Relaxed surfaces of Ag2ZnSnTe2S2 (Fmm2)

Miller indices refer to the conventional cell with roughly a = 8.2 Å, b = 8.7 Å, c = 12.6 Å. A slab's termination, or an adsorbate's site, needn't be the most stable one. Unless it was free, the lattice is the bulk crystal's, which may come from another functional.

A (010) slab (4 Ag, 4 S, 2 Sn, 4 Te and 2 Zn atoms), relaxed in RPBE with the first 8 atoms held:
16
Lattice="7.6475 0 0 -3.1328 6.9764 0 0 0 21.1104" pbc="T T F"
Te 0.607 4.556 9.292
Ag 1.124 1.747 9.401
Ag 3.381 5.235 9.401
Te 5.997 1.068 9.509
S 2.3 0.985 11.601
Zn 4.542 2.01 11.601
S 4.558 4.475 11.601
Sn -0.732 5.423 11.601
Sn 4.729 1.889 6.875
S 2.246 1.023 7.221
S 4.502 4.509 7.221
Zn -1.295 5.787 7.619
Ag 0.395 1.737 13.057
Ag 3.092 5.905 13.057
Te 0.68 4.509 13.844
Te 5.57 1.344 14.038

A (010) slab (4 Ag, 4 S, 2 Sn, 4 Te and 2 Zn atoms), relaxed in RPBE with the first 8 atoms held:
16
Lattice="7.6475 0 0 -3.1328 6.9764 0 0 0 21.1104" pbc="T T F"
Te 5.57 1.344 5.822
Te 0.68 4.509 6.017
Ag 0.395 1.737 6.804
Ag 3.092 5.905 6.804
S 2.3 0.985 8.259
Zn 4.542 2.01 8.259
S 4.558 4.475 8.259
Sn -0.732 5.423 8.259
Te 5.907 1.16 10.393
Ag 1.018 1.767 10.54
Ag 3.338 5.369 10.559
Te 0.568 4.598 10.653
Zn -1.336 5.846 12.295
S 2.195 1.085 12.686
S 4.455 4.572 12.7
Sn 4.668 1.959 13.053

A (010) slab with O added as an adsorbate (4 Ag, 1 O, 4 S, 2 Sn, 4 Te and 2 Zn atoms), relaxed in RPBE with the first 8 atoms held:
17
Lattice="7.6475 0 0 -3.1328 6.9764 0 0 0 21.1104" pbc="T T F"
Te 5.57 1.344 5.822
Te 0.68 4.509 6.017
Ag 0.395 1.737 6.804
Ag 3.092 5.905 6.804
S 2.3 0.985 8.259
Zn 4.542 2.01 8.259
S 4.558 4.475 8.259
Sn -0.732 5.423 8.259
Te 5.94 1.128 10.375
Ag 1.062 1.718 10.465
Ag 3.233 5.312 10.463
Te 0.428 4.584 10.695
Zn -1.699 5.669 12.193
S 4.172 4.393 12.687
S 1.856 0.875 12.778
O 3.474 0.787 13.047
Sn 5.167 2.063 13.165

A (010) slab with O added as an adsorbate (4 Ag, 1 O, 4 S, 2 Sn, 4 Te and 2 Zn atoms), relaxed in RPBE with the first 8 atoms held:
17
Lattice="7.6475 0 0 -3.1328 6.9764 0 0 0 21.1104" pbc="T T F"
Te 5.57 1.344 5.822
Te 0.68 4.509 6.017
Ag 0.395 1.737 6.804
Ag 3.092 5.905 6.804
S 2.3 0.985 8.259
Zn 4.542 2.01 8.259
S 4.558 4.475 8.259
Sn -0.732 5.423 8.259
Ag 0.907 1.736 10.316
Te 5.808 1.123 10.455
Ag 3.402 5.333 10.51
Te 0.569 4.587 10.646
Zn -1.37 5.64 12.218
S 2.067 1.023 12.563
S 4.376 4.536 12.754
Sn 4.732 1.997 13.085
O 1.174 1.498 13.727

A (010) slab with CO added as an adsorbate (4 Ag, 1 C, 1 O, 4 S, 2 Sn, 4 Te and 2 Zn atoms), relaxed in RPBE with the first 8 atoms held:
18
Lattice="7.6475 0 0 -3.1328 6.9764 0 0 0 21.1104" pbc="T T F"
Te 5.57 1.344 5.822
Te 0.68 4.509 6.017
Ag 0.395 1.737 6.804
Ag 3.092 5.905 6.804
S 2.3 0.985 8.259
Zn 4.542 2.01 8.259
S 4.558 4.475 8.259
Sn -0.732 5.423 8.259
Te 5.897 1.136 10.4
Ag 1.01 1.744 10.539
Ag 3.339 5.346 10.541
Te 0.576 4.578 10.632
Zn -1.236 5.752 12.418
S 2.196 1.052 12.685
S 4.458 4.546 12.685
Sn 4.656 1.938 13.048
C -0.084 5.014 14.64
O 0.089 4.913 15.76

A (010) slab with H added as an adsorbate (4 Ag, 1 H, 4 S, 2 Sn, 4 Te and 2 Zn atoms), relaxed in RPBE with the first 8 atoms held:
17
Lattice="7.6475 0 0 -3.1328 6.9764 0 0 0 21.1104" pbc="T T F"
Te 5.57 1.344 5.822
Te 0.68 4.509 6.017
Ag 0.395 1.737 6.804
Ag 3.092 5.905 6.804
S 2.3 0.985 8.259
Zn 4.542 2.01 8.259
S 4.558 4.475 8.259
Sn -0.732 5.423 8.259
Ag 0.85 1.764 10.247
Te 5.792 1.108 10.479
Ag 3.541 5.353 10.519
Te 0.633 4.589 10.605
Zn -1.296 5.505 12.132
S 2.307 0.867 12.465
S 4.436 4.537 12.824
Sn 4.89 1.995 13.102
H 1.545 1.161 13.547

A (010) slab with H added as an adsorbate (4 Ag, 1 H, 4 S, 2 Sn, 4 Te and 2 Zn atoms), relaxed in RPBE with the first 8 atoms held:
17
Lattice="7.6475 0 0 -3.1328 6.9764 0 0 0 21.1104" pbc="T T F"
Te 5.57 1.344 5.822
Te 0.68 4.509 6.017
Ag 0.395 1.737 6.804
Ag 3.092 5.905 6.804
S 2.3 0.985 8.259
Zn 4.542 2.01 8.259
S 4.558 4.475 8.259
Sn -0.732 5.423 8.259
Te 5.953 1.097 10.359
Ag 1.122 1.694 10.509
Ag 3.429 5.259 10.509
Te 0.598 4.562 10.612
Zn -1.175 5.71 12.216
Sn 4.562 1.997 12.607
S 2.235 1.028 12.752
S 4.493 4.517 12.752
H 5.334 1.497 14.082
